Relaxed structures from a DFT study of these cases:
- the C-N pair (interstitial C and interstitial N) in CuAl2 (I4/mcm); θ phase structure, 96-site supercell
- interstitial C in CuAl2 (I4/mcm); θ phase structure, 96-site supercell
- interstitial N in CuAl2 (I4/mcm); θ phase structure, 96-site supercell

They can include metastable forms, forms that only their symmetry keeps from distorting, and reference structures, such as a clean host or a free molecule. Many lattices were held, and may come from another functional. Learned potentials proposed many of the starting structures, and made any amorphous part.

A supercell with N in place of Al (63 Al, 32 Cu and 1 N atoms), relaxed in r2SCAN:
96
Lattice="0 -11.9845 0 11.9845 0 0 -5.9923 -5.9923 9.5887" pbc="T T T"
Al 9.921 -11.057 0.004
Al 2.013 -6.981 0.003
Al 3.923 -5.06 0.004
Al 1.038 -4.078 0.036
Al 10.903 -1.958 0.036
Al 7.999 -0.984 0.003
Cu 5.98 -11.98 1.202
Cu -0.013 -11.912 1.194
Cu 3.001 -9.001 1.202
Cu 8.984 -9.016 1.193
Cu -0.026 -6.107 1.195
Cu 5.965 -5.997 1.193
N -0.029 -3.025 1.189
Cu 3.069 -3.009 1.194
Cu 8.874 -3.023 1.195
Al 6.957 -8.023 2.333
Al -1.078 -4.074 2.348
Al 1.036 -1.96 2.337
Al 3.944 -12.958 2.393
Al 9.833 -12.877 2.444
Al 2.023 -11.037 2.393
Al 7.972 -10.997 2.411
Al -0.982 -9.942 2.426
Al 5.036 -9.944 2.422
Al 0.949 -8.083 2.416
Al 3.983 -7.008 2.411
Al 9.91 -6.98 2.392
Al 2.104 -5.148 2.444
Al 8 -5.07 2.392
Al 5.039 -3.979 2.426
Al 6.897 -2.047 2.416
Cu -0.029 -12.033 3.586
Cu 5.957 -11.994 3.61
Cu 2.986 -9.024 3.61
Cu 8.959 -8.994 3.597
Cu -0.019 -5.994 3.581
Cu 5.987 -6.022 3.597
Cu 2.948 -3.025 3.586
Cu 8.987 -3.015 3.581
Al -0.968 -14.055 4.807
Al 5.015 -14.061 4.785
Al 2.018 -12.963 4.799
Al 8.008 -12.959 4.803
Al 3.921 -11.06 4.817
Al -2.062 -11.044 4.801
Al 0.92 -9.966 4.785
Al 6.93 -9.965 4.81
Al -0.97 -8.056 4.793
Al 5.016 -8.051 4.81
Al 2.022 -6.973 4.803
Al 8 -6.981 4.807
Al -2.089 -5.085 4.796
Al 3.936 -5.058 4.801
Al 0.926 -3.964 4.807
Al 6.924 -3.966 4.793
Cu -3.017 -15.005 5.983
Cu 2.972 -15.003 5.995
Cu -0.022 -12.009 5.995
Cu 5.957 -12.012 6.004
Cu -3.019 -9.009 5.995
Cu 2.968 -9.023 6.004
Cu -0.024 -6.014 5.983
Cu 5.972 -6.016 5.995
Al 5.028 -15.965 7.187
Al -0.966 -15.947 7.163
Al 6.92 -14.047 7.202
Al -2.064 -12.952 7.185
Al 3.921 -12.977 7.188
Al -3.971 -11.059 7.169
Al 2.004 -11.06 7.188
Al -0.984 -9.952 7.187
Al 5.036 -9.945 7.183
Al 0.934 -8.06 7.202
Al 6.932 -8.049 7.192
Al -2.055 -6.969 7.185
Al 3.921 -6.967 7.169
Al -3.973 -5.051 7.185
Al 2.029 -5.06 7.185
Al 0.976 -14.004 7.258
Cu -2.996 -14.984 8.382
Cu 2.996 -15.027 8.388
Cu -0.046 -11.985 8.388
Cu 5.946 -11.98 8.404
Cu -3.037 -8.997 8.399
Cu 3.001 -9.035 8.404
Cu -0.004 -5.992 8.382
Cu 5.984 -6.033 8.399
Al 3.745 -11.236 9.52
Al -3.873 -6.869 9.544
Al -2.006 -16.986 9.586
Al -5.027 -15.925 9.568
Al 0.967 -15.933 9.58
Al 5.005 -14.089 9.573
Al -0.953 -14.014 9.58
Al 0.892 -9.975 9.573
Al -0.944 -8.023 9.568

A supercell with N in place of Al (63 Al, 32 Cu and 1 N atoms), relaxed in r2SCAN:
96
Lattice="0 -11.9845 0 11.9845 0 0 -5.9923 -5.9923 9.5887" pbc="T T T"
Al 3.988 -10.993 0
Al 9.95 -10.999 -0.001
Al 3.981 -5.031 -0.001
Al 1.008 -4.09 0.023
Al 10.891 -1.988 0.023
Cu 5.985 -11.96 1.2
Cu -0.007 -11.935 1.195
Cu 3.02 -8.996 1.2
Cu 8.988 -8.955 1.194
Cu 0.082 -6.158 1.211
Cu 6.026 -5.993 1.194
N -0.105 -3.102 1.186
Cu 3.046 -3.003 1.195
Cu 8.822 -2.914 1.211
Al -1.189 -4.186 2.264
Al 0.963 -2.033 2.347
Al 3.959 -12.938 2.394
Al 9.837 -12.837 2.449
Al 2.042 -11.021 2.394
Al 7.977 -10.95 2.404
Al -0.964 -9.929 2.406
Al 5.047 -9.933 2.404
Al 0.995 -8.093 2.443
Al 6.936 -8.045 2.427
Al 4.031 -7.003 2.404
Al 9.957 -6.943 2.388
Al 2.143 -5.144 2.449
Al 8.038 -5.024 2.388
Al 5.052 -3.96 2.406
Al 6.887 -2.001 2.443
Cu -0.006 -12.022 3.579
Cu 5.981 -11.961 3.608
Cu 3.02 -9 3.608
Cu 9.002 -8.961 3.602
Cu 0.019 -5.97 3.586
Cu 6.02 -5.979 3.602
Cu 2.959 -3.002 3.579
Cu 9.01 -2.978 3.586
Al -0.946 -14.031 4.806
Al 5.038 -14.024 4.778
Al 2.064 -12.917 4.809
Al 8.028 -12.936 4.806
Al -2.039 -11.023 4.798
Al 3.966 -11.015 4.801
Al 0.957 -9.943 4.778
Al 6.953 -9.937 4.816
Al -0.939 -8.03 4.8
Al 5.044 -8.028 4.816
Al 2.045 -6.952 4.806
Al 8.046 -6.935 4.787
Al -2.037 -5.033 4.829
Al 3.958 -5.036 4.798
Al 0.95 -3.942 4.806
Al 6.951 -3.935 4.8
Cu -2.994 -14.98 5.99
Cu 3.011 -14.971 5.979
Cu 0.01 -11.97 5.979
Cu 5.997 -11.984 6.003
Cu -2.996 -8.983 5.998
Cu 2.996 -8.983 6.003
Cu 0 -5.99 5.99
Cu 5.998 -5.992 5.998
Al 0.949 -14.032 7.147
Al -0.957 -15.937 7.186
Al 5.046 -15.94 7.197
Al 6.958 -14.035 7.192
Al -2.014 -12.95 7.19
Al 3.962 -12.923 7.18
Al -3.924 -11.064 7.159
Al 2.058 -11.018 7.18
Al -0.959 -9.935 7.197
Al 6.917 -8.064 7.169
Al 0.946 -8.023 7.192
Al -2.039 -6.951 7.188
Al 3.917 -6.92 7.159
Al -3.955 -5.035 7.189
Al 2.03 -5.01 7.19
Al 4.978 -10.003 7.282
Cu -2.98 -14.983 8.387
Cu 2.999 -14.959 8.378
Cu 0.022 -11.982 8.378
Cu 6.02 -12.013 8.403
Cu -3.042 -8.991 8.4
Cu 2.968 -8.961 8.403
Cu -0.003 -5.977 8.387
Cu 5.99 -6.038 8.4
Al -5.019 -15.936 9.577
Al 0.956 -15.925 9.577
Al -0.944 -14.024 9.577
Al 5.053 -14.048 9.562
Al -3.898 -12.957 9.584
Al 1.995 -12.985 9.57
Al 0.933 -9.927 9.562
Al -0.955 -8.016 9.577
Al -3.881 -6.877 9.561
Al 2.024 -6.894 9.584

A supercell with N in place of Cu (64 Al, 31 Cu and 1 N atoms), relaxed in r2SCAN:
96
Lattice="0 -11.9845 0 11.9845 0 0 -5.9923 -5.9923 9.5887" pbc="T T T"
Al 3.958 -11.034 0.012
Al 0.951 -9.95 0.012
Al 6.94 -9.941 0.009
Al 5.041 -8.027 0.012
Al 11.037 -8.036 0.009
Al 2.035 -6.943 0.012
Al 3.949 -5.044 0.009
Al 2.043 -0.948 0.009
Cu -0.034 -12.018 1.199
Cu 6.026 -12.018 1.199
Cu 2.996 -8.988 1.199
Cu 8.988 -8.988 1.199
Cu -0.034 -5.959 1.199
Cu 6.026 -5.959 1.199
Cu 2.996 -2.996 1.199
N 8.988 -2.996 1.199
Al 9.927 -12.999 2.402
Al 3.949 -12.932 2.388
Al 8.048 -11.059 2.398
Al 2.035 -11.034 2.385
Al -0.948 -9.941 2.388
Al 5.041 -9.95 2.385
Al 0.951 -8.027 2.385
Al 6.94 -8.036 2.388
Al 3.958 -6.943 2.385
Al 9.929 -6.917 2.398
Al 2.043 -5.044 2.388
Al 8.05 -4.977 2.402
Al -1.015 -3.935 2.402
Al 5.067 -3.936 2.398
Al 0.925 -2.056 2.398
Al 7.007 -2.058 2.402
Cu -0.003 -11.976 3.601
Cu 5.984 -11.987 3.601
Cu 2.996 -8.988 3.585
Cu 8.988 -8.988 3.592
Cu 0.009 -5.99 3.601
Cu 5.995 -6.001 3.601
Cu 2.996 -2.996 3.592
Cu 8.988 -2.996 3.612
Al -0.953 -14.036 4.8
Al 5.038 -14.034 4.809
Al 2.038 -12.944 4.796
Al 8.044 -12.938 4.8
Al -2.049 -11.031 4.809
Al 3.941 -11.036 4.798
Al 0.949 -9.934 4.798
Al 6.952 -9.946 4.796
Al -0.96 -8.03 4.796
Al 5.044 -8.043 4.798
Al 2.051 -6.941 4.798
Al 8.042 -6.946 4.809
Al -2.051 -5.039 4.8
Al 3.954 -5.033 4.796
Al 0.954 -3.943 4.809
Al 6.946 -3.941 4.8
Cu -2.996 -14.981 6.013
Cu 2.996 -14.981 5.993
Cu 0 -11.985 5.993
Cu 5.992 -11.984 5.993
Cu -2.996 -8.988 5.993
Cu 2.996 -8.988 5.972
Cu 0 -5.992 5.993
Cu 5.992 -5.992 5.993
Al -0.949 -15.926 7.188
Al 5.033 -15.939 7.189
Al 0.96 -14.023 7.189
Al 6.941 -14.036 7.188
Al -2.051 -12.933 7.188
Al 3.943 -12.938 7.177
Al -3.954 -11.025 7.189
Al 2.051 -11.031 7.186
Al -0.954 -9.935 7.177
Al 5.039 -9.933 7.186
Al 0.954 -8.044 7.186
Al 6.946 -8.042 7.177
Al -2.038 -6.952 7.189
Al 3.941 -6.946 7.186
Al -3.941 -5.044 7.188
Al 2.049 -5.038 7.177
Cu -2.996 -14.981 8.401
Cu 2.996 -14.981 8.394
Cu -0.009 -11.982 8.385
Cu 5.99 -11.993 8.385
Cu -2.996 -8.988 8.394
Cu 2.996 -8.988 8.374
Cu 0.003 -5.984 8.385
Cu 6.001 -5.995 8.385
Al 3.936 -17.052 9.588
Al 2.056 -12.91 9.588
Al 3.935 -10.97 9.584
Al -5.067 -9.929 9.588
Al 1.015 -9.927 9.584
Al -0.925 -8.048 9.588
Al 4.977 -8.05 9.584
Al 2.058 -7.007 9.584

A supercell with N in place of Cu (64 Al, 31 Cu and 1 N atoms), relaxed in r2SCAN:
96
Lattice="0 -11.9845 0 11.9845 0 0 -5.9923 -5.9923 9.5887" pbc="T T T"
Al 4.014 -10.991 0.003
Al 9.936 -11.035 0.006
Al 2.056 -6.95 0.004
Al 3.974 -5.037 0.008
Al 10.819 -1.899 0.037
Al 8.049 -1.028 0.025
Al 0.986 -3.999 0.056
Cu 6.028 -11.999 1.202
Cu 0.003 -11.902 1.201
Cu 3.021 -8.988 1.199
Cu 8.994 -8.988 1.199
Cu 0.003 -6.075 1.196
Cu 6.028 -5.978 1.196
N -0.181 -2.996 1.199
Cu 3.056 -2.996 1.199
Al 0.986 -1.994 2.341
Al 3.974 -12.94 2.389
Al 2.056 -11.027 2.393
Al 7.967 -10.947 2.421
Al -0.968 -9.923 2.418
Al 5.059 -9.936 2.405
Al 0.968 -8.062 2.41
Al 6.951 -8.032 2.406
Al 4.014 -6.986 2.394
Al 9.936 -6.942 2.391
Al 2.12 -5.119 2.423
Al 8.049 -4.964 2.372
Al -1.166 -4.094 2.36
Al 5.073 -3.947 2.405
Al 6.985 -2.041 2.409
Al 9.83 -12.813 2.501
Cu 8.994 -2.965 3.546
Cu 0.001 -12.006 3.587
Cu 5.982 -11.979 3.609
Cu 3.003 -8.993 3.594
Cu 8.989 -8.961 3.611
Cu 0.006 -5.968 3.587
Cu 6.012 -5.989 3.598
Cu 2.963 -3.002 3.581
Al -0.972 -14.037 4.792
Al 5.047 -14.039 4.786
Al 2.053 -12.925 4.805
Al 8.026 -12.941 4.807
Al -2.047 -11.023 4.808
Al 3.954 -11.025 4.788
Al 0.951 -9.948 4.785
Al 6.947 -9.938 4.822
Al -0.939 -8.034 4.796
Al 5.035 -8.026 4.801
Al 2.034 -6.956 4.795
Al 8.044 -6.925 4.79
Al -2.057 -5.027 4.826
Al 3.957 -5.042 4.79
Al 0.938 -3.943 4.81
Al 6.964 -3.939 4.782
Cu -3.002 -14.974 5.997
Cu 3.001 -14.99 5.981
Cu -0.005 -11.989 5.985
Cu 5.987 -11.98 6.001
Cu -2.991 -8.98 6.005
Cu 2.99 -8.995 5.989
Cu 0.001 -5.997 5.992
Cu 5.993 -5.987 5.993
Al -0.957 -15.943 7.185
Al 5.053 -15.935 7.19
Al 0.955 -14.031 7.164
Al 6.943 -14.022 7.201
Al -2.038 -12.944 7.198
Al 3.945 -12.946 7.178
Al -3.939 -11.044 7.181
Al 2.033 -11.028 7.178
Al -0.945 -9.93 7.2
Al 5.021 -9.932 7.194
Al 0.971 -8.046 7.203
Al 6.931 -8.042 7.176
Al 3.935 -6.957 7.159
Al -2.036 -6.942 7.196
Al 2.052 -5.06 7.196
Al -3.958 -5.029 7.191
Cu -2.989 -14.976 8.392
Cu 2.997 -15.008 8.375
Cu -0.01 -11.99 8.377
Cu 5.993 -11.963 8.399
Cu -3.03 -8.983 8.405
Cu 3.002 -9.019 8.44
Cu 0.02 -5.995 8.388
Cu 5.999 -6.017 8.399
Al 3.838 -11.156 9.484
Al -5.025 -15.907 9.576
Al 0.959 -15.937 9.58
Al -0.933 -14.033 9.581
Al 5.025 -14.046 9.568
Al 1.975 -13.023 9.565
Al 0.993 -9.943 9.577
Al -0.919 -8.038 9.581
Al -3.872 -6.865 9.563

A supercell with N in place of Cu (64 Al, 31 Cu and 1 N atoms), relaxed in r2SCAN:
96
Lattice="0 -11.9845 0 11.9845 0 0 -5.9923 -5.9923 9.5887" pbc="T T T"
Al 0.957 -9.945 0.009
Al 5.004 -7.976 0.024
Al 11.015 -8.006 0.015
Al 2.032 -6.919 0.025
Al 8.041 -6.926 0.001
Al 3.97 -5.03 0.027
Al 9.927 -4.983 0.011
Al 1.026 -4.003 0.006
Al 7.028 -3.939 0.003
Al 5.067 -2.035 0.017
Al 2.029 -0.985 0.001
Cu -0.029 -12.024 1.185
Cu 5.816 -11.909 1.189
Cu 2.969 -8.962 1.211
Cu 8.958 -9.019 1.196
Cu -0.034 -5.969 1.213
Cu 6.011 -5.943 1.21
Cu 3.036 -3.002 1.211
N 8.52 -12.664 1.519
Al 10.096 -13.251 2.355
Al 3.91 -12.935 2.427
Al 2.008 -11.026 2.395
Al 7.942 -11.037 2.359
Al -0.928 -9.931 2.411
Al 5.022 -9.898 2.414
Al 0.945 -8.01 2.4
Al 6.943 -7.998 2.388
Al 9.919 -6.951 2.406
Al 3.946 -6.927 2.409
Al 2.034 -5.043 2.411
Al 8.051 -4.968 2.4
Al -1.007 -3.961 2.417
Al 5.138 -3.867 2.416
Al 0.97 -2.069 2.393
Al 7.172 -1.915 2.364
Cu -0.054 -12.011 3.59
Cu 5.972 -11.988 3.602
Cu 8.971 -9.057 3.589
Cu 2.976 -8.987 3.592
Cu -0.009 -5.998 3.611
Cu 5.999 -5.974 3.601
Cu 9.003 -3.054 3.648
Cu 3.014 -3.014 3.601
Al 5.045 -14.027 4.809
Al 2.032 -12.939 4.792
Al -2.075 -11.077 4.836
Al 3.935 -11.035 4.795
Al 0.941 -9.965 4.785
Al 6.916 -9.951 4.819
Al -0.973 -8.045 4.793
Al 5.027 -8.031 4.778
Al 2.03 -6.952 4.798
Al 8.042 -6.962 4.793
Al -2.048 -5.062 4.835
Al 3.947 -5.051 4.796
Al 0.939 -3.953 4.791
Al 6.954 -3.943 4.815
Al -0.965 -14.058 4.856
Al 8.006 -12.983 4.87
Cu -3 -14.995 6.046
Cu 2.989 -14.986 5.989
Cu -0.001 -11.993 5.994
Cu 5.972 -11.984 6.007
Cu -3.001 -9.002 5.993
Cu 2.989 -8.991 5.979
Cu 0 -6.003 6.006
Cu 5.994 -6.003 5.991
Al 5.079 -15.896 7.114
Al 0.914 -8.097 7.131
Al -0.963 -15.946 7.21
Al 0.942 -14.023 7.192
Al 6.94 -14.018 7.222
Al -2.036 -12.936 7.209
Al 3.933 -12.923 7.191
Al -3.963 -11.031 7.188
Al 2.047 -11.022 7.179
Al -0.957 -9.957 7.192
Al 5.02 -9.953 7.18
Al 6.949 -8.059 7.181
Al 3.954 -6.962 7.177
Al -2.046 -6.949 7.184
Al -3.942 -5.047 7.204
Al 2.046 -5.036 7.177
Cu -3.01 -14.958 8.417
Cu 2.986 -14.958 8.375
Cu 0.01 -11.971 8.397
Cu 5.982 -11.988 8.4
Cu -2.968 -8.99 8.393
Cu 3.017 -8.991 8.411
Cu 0 -5.988 8.401
Cu 6.011 -6.001 8.37
Al 2.07 -6.95 9.332
Al 4.158 -16.81 9.519
Al 5.135 -8.141 9.487
Al -2.127 -17.004 9.569
Al 0.88 -15.873 9.572

A supercell with interstitial N (64 Al, 32 Cu and 1 N atoms), relaxed in r2SCAN:
97
Lattice="0 -11.9845 0 11.9845 0 0 -5.9923 -5.9923 9.5887" pbc="T T T"
Al 3.947 -11.034 0.011
Al 0.939 -9.927 0.023
Al 6.952 -9.942 0.007
Al 5.039 -8.028 0.007
Al 8.031 -6.949 0.016
Al 9.945 -5.035 0.016
Al 0.953 -3.956 0.007
Al 5.053 -2.057 0.023
Al 11.025 -2.043 0.007
Al 2.046 -0.951 0.011
Cu -0.003 -11.987 1.194
Cu 5.995 -11.982 1.194
Cu 2.999 -8.985 1.194
Cu 8.991 -8.991 1.204
Cu 0.003 -5.995 1.204
Cu 5.989 -5.989 1.204
Cu 2.993 -2.999 1.194
Cu 8.986 -2.993 1.204
Al 3.953 -12.941 2.382
Al 9.935 -12.94 2.403
Al 2.039 -11.028 2.382
Al 8.042 -11.029 2.403
Al -0.953 -9.948 2.391
Al 5.035 -9.946 2.4
Al 0.96 -8.035 2.391
Al 6.931 -8.049 2.374
Al 3.951 -6.939 2.403
Al 9.939 -6.943 2.386
Al 2.041 -5.046 2.403
Al 8.038 -5.042 2.386
Al -0.939 -3.935 2.374
Al 5.032 -3.949 2.391
Al 0.957 -2.039 2.4
Al 6.945 -2.036 2.391
Cu 0.004 -11.994 3.588
Cu 5.988 -11.975 3.588
Cu 3.006 -8.993 3.588
Cu 8.997 -8.966 3.605
Cu -0.023 -6.001 3.605
Cu 6.015 -5.984 3.605
Cu 2.986 -2.992 3.588
Cu 8.98 -3.019 3.605
Al -0.859 -8.129 4.745
Al 6.851 -3.855 4.745
Al -0.948 -14.019 4.798
Al 4.982 -13.97 4.788
Al 2.051 -12.93 4.783
Al 8.021 -12.911 4.774
Al -2.029 -11.058 4.774
Al 3.942 -11.039 4.783
Al 1.01 -9.999 4.788
Al 6.941 -9.95 4.798
Al 5.031 -8.04 4.798
Al 7.928 -7.052 4.841
Al 2.069 -6.96 4.774
Al 3.923 -5.025 4.774
Al -1.936 -4.932 4.841
Al 0.962 -3.944 4.798
Cu 2.996 -14.972 5.993
Cu -2.996 -14.886 5.993
Cu 0.009 -11.985 5.993
Cu 5.983 -11.985 5.993
Cu -2.996 -9.083 5.993
Cu 2.996 -8.997 5.993
N -2.996 -5.992 5.993
Cu 0.095 -5.992 5.993
Cu 5.897 -5.992 5.993
Al -1.936 -7.052 7.145
Al -4.056 -4.932 7.145
Al 5.031 -15.929 7.187
Al -0.859 -15.84 7.24
Al 1.01 -13.97 7.198
Al 6.941 -14.019 7.187
Al -2.029 -12.911 7.211
Al 3.942 -12.93 7.202
Al -3.964 -11.058 7.211
Al 2.051 -11.039 7.202
Al -0.948 -9.95 7.187
Al 4.982 -9.999 7.198
Al 6.851 -8.129 7.24
Al 0.962 -8.04 7.187
Al 3.923 -6.96 7.211
Al 2.069 -5.025 7.211
Cu -2.988 -15.004 8.381
Cu 3.006 -14.977 8.398
Cu 0.004 -11.975 8.398
Cu 5.988 -11.994 8.398
Cu -3.005 -8.966 8.381
Cu 2.986 -8.993 8.398
Cu -0.023 -5.984 8.381
Cu 6.015 -6.001 8.381
Al 3.951 -17.03 9.583
Al 5.035 -14.023 9.586
Al -3.942 -12.94 9.583
Al -2.05 -11.029 9.583
Al 0.957 -9.946 9.586
Al 2.041 -6.939 9.583

A supercell with interstitial C and interstitial N (64 Al, 1 C, 32 Cu and 1 N atoms), relaxed in r2SCAN:
98
Lattice="0 -11.9845 0 11.9845 0 0 -5.9923 -5.9923 9.5887" pbc="T T T"
Al 3.951 -11.03 0.041
Al 9.934 -11.035 0.004
Al 2.046 -6.938 0.004
Al 3.946 -5.046 0.004
Al 2.041 -0.955 0.041
Al 8.043 -0.95 0.004
Al 0.931 -9.919 0.076
Al 5.061 -2.065 0.076
Cu -0.005 -11.983 1.216
Cu 5.997 -11.986 1.216
Cu 2.995 -8.984 1.216
Cu 8.976 -8.985 1.186
Cu -0.004 -5.98 1.186
Cu 5.996 -6.004 1.186
Cu 2.998 -3.001 1.216
Cu 9 -3 1.186
Al 6.87 -8.111 2.335
Al -0.878 -3.874 2.335
Al 3.953 -12.942 2.405
Al 9.944 -12.923 2.383
Al 2.039 -11.027 2.405
Al 8.033 -11.047 2.383
Al -0.951 -9.958 2.398
Al 5.007 -9.973 2.415
Al 0.969 -8.037 2.398
Al 10.088 -7.092 2.353
Al 3.934 -6.948 2.383
Al 2.058 -5.037 2.383
Al 7.888 -4.892 2.353
Al 5.023 -3.947 2.398
Al 0.985 -2.011 2.415
Al 6.944 -2.027 2.398
N 8.988 -5.992 3.326
Cu 0.005 -12 3.602
Cu 5.987 -11.97 3.602
Cu 8.999 -9.067 3.595
Cu 3.011 -8.994 3.602
Cu 0.079 -6.003 3.595
Cu 5.913 -5.982 3.595
Cu 2.981 -2.991 3.602
Cu 8.978 -2.917 3.595
Al 8.027 -6.953 4.659
Al -2.035 -5.031 4.659
Al -0.961 -14.041 4.795
Al 4.971 -13.959 4.795
Al 2.037 -12.944 4.802
Al 8.016 -12.91 4.806
Al -2.024 -11.06 4.806
Al 3.955 -11.026 4.802
Al 1.021 -10.01 4.795
Al 6.953 -9.928 4.795
Al -0.83 -8.159 4.785
Al 5.052 -8.027 4.795
Al 2.071 -6.964 4.806
Al 3.921 -5.02 4.806
Al 0.94 -3.957 4.795
Al 6.822 -3.826 4.785
Cu -3.005 -14.972 5.988
Cu 2.983 -14.982 5.994
Cu -0.001 -11.997 5.994
Cu 5.993 -11.972 5.994
Cu -2.987 -8.997 5.988
Cu 3.009 -8.987 5.994
Cu 0.008 -6.001 5.988
Cu 5.984 -5.983 5.988
C -2.996 -5.992 6.11
Al -0.907 -15.888 7.238
Al 5.036 -15.933 7.194
Al 0.975 -14.005 7.183
Al 6.945 -14.024 7.194
Al -2.047 -12.934 7.191
Al 3.953 -12.941 7.189
Al -3.946 -11.035 7.191
Al 2.039 -11.028 7.189
Al 5.017 -9.964 7.183
Al -0.952 -9.945 7.194
Al 6.9 -8.081 7.238
Al 0.957 -8.036 7.194
Al 3.945 -6.942 7.191
Al 2.047 -5.043 7.191
Al -1.938 -7.051 7.335
Al -4.054 -4.934 7.335
Cu -2.987 -14.972 8.404
Cu 2.996 -14.987 8.378
Cu -0.006 -11.985 8.378
Cu 5.999 -11.984 8.378
Cu -3.005 -8.997 8.404
Cu 2.997 -8.982 8.378
Cu 0.008 -5.983 8.404
Cu 5.984 -6.001 8.404
Al 5.044 -14.032 9.529
Al 2.044 -12.936 9.548
Al 3.948 -11.033 9.548
Al 0.948 -9.937 9.529
Al 0.958 -15.941 9.586
Al -0.96 -14.023 9.586
Al -5.032 -9.946 9.586
Al 5.035 -8.028 9.586

A supercell with interstitial C and interstitial N (64 Al, 1 C, 32 Cu and 1 N atoms), relaxed in r2SCAN:
98
Lattice="0 -11.9845 0 11.9845 0 0 -5.9923 -5.9923 9.5887" pbc="T T T"
Al 3.953 -11.026 0.018
Al 0.936 -9.924 0.043
Al 6.959 -9.938 0.009
Al 5.037 -8.037 0.013
Al 0.95 -3.963 0.009
Al 5.062 -2.066 0.017
Al 11.033 -2.041 0.013
Al 2.038 -0.957 0.018
Cu 0 -11.969 1.219
Cu 6.005 -11.987 1.193
Cu 2.98 -8.988 1.219
Cu 9.017 -8.991 1.202
Cu 0.003 -6.021 1.202
Cu 5.981 -5.987 1.182
Cu 2.998 -3.008 1.193
Cu 8.983 -2.985 1.182
Al 6.905 -8.046 2.328
Al 9.861 -6.865 2.337
Al -0.942 -3.909 2.328
Al 4.005 -12.993 2.379
Al 9.93 -12.947 2.403
Al 2.129 -11.118 2.353
Al 8.024 -11.034 2.406
Al -1.057 -10.053 2.443
Al 5.059 -9.959 2.389
Al 1.065 -7.931 2.443
Al 3.958 -6.934 2.403
Al 2.045 -5.027 2.406
Al 7.986 -4.99 2.377
Al 5.043 -3.942 2.374
Al 0.971 -2.062 2.389
Al 6.939 -2.046 2.374
Cu -0.004 -12.087 3.6
Cu 5.984 -11.986 3.592
N 0.028 -9.017 3.59
Cu 3.099 -8.984 3.6
Cu 8.904 -8.988 3.59
Cu 5.994 -5.975 3.586
Cu 0 -5.908 3.59
Cu 2.997 -2.988 3.592
Cu 8.971 -2.998 3.586
Al 1.088 -10.077 4.737
Al -1.022 -7.966 4.737
Al 7.937 -7.032 4.703
Al -1.956 -4.94 4.703
Al -0.967 -14.052 4.817
Al 5.007 -13.996 4.798
Al 7.961 -12.987 4.789
Al 2.052 -12.941 4.783
Al -2.132 -11.147 4.837
Al 3.953 -11.04 4.783
Al 6.926 -9.965 4.817
Al 5.063 -8.021 4.817
Al 2.159 -6.857 4.837
Al 3.998 -4.965 4.789
Al 0.977 -3.929 4.817
Al 6.88 -3.884 4.753
Cu 3.006 -14.966 6.001
Cu -2.998 -14.949 6
Cu -0.007 -11.958 5.985
Cu 5.978 -11.995 6.001
Cu -2.976 -9.05 5.98
Cu 2.969 -8.982 5.985
C -3.033 -5.955 5.99
Cu 0.062 -6.012 5.98
Cu 5.961 -5.991 6
Al -0.882 -15.869 7.231
Al 5.038 -15.941 7.206
Al 0.996 -13.984 7.192
Al 6.953 -14.027 7.206
Al -2.036 -12.928 7.211
Al 3.943 -12.932 7.202
Al -3.965 -11.048 7.202
Al 2.057 -11.045 7.21
Al 4.996 -9.984 7.192
Al -0.954 -9.939 7.199
Al 6.881 -8.106 7.231
Al 0.951 -8.034 7.199
Al 3.939 -6.952 7.211
Al 2.06 -5.023 7.202
Al -1.981 -7.008 7.272
Al -4.067 -4.921 7.284
Cu -2.979 -14.979 8.404
Cu 3.008 -14.977 8.398
Cu 0 -11.979 8.385
Cu 5.988 -11.996 8.398
Cu -3.009 -8.981 8.386
Cu 2.99 -8.989 8.385
Cu -0.007 -5.979 8.386
Cu 5.991 -6.01 8.404
Al 3.937 -17.045 9.562
Al 5.043 -14.031 9.583
Al -3.928 -12.925 9.562
Al 2.035 -12.942 9.586
Al -2.04 -11.02 9.585
Al 3.954 -11.024 9.586
Al 0.966 -9.954 9.566
Al 2.032 -6.948 9.585
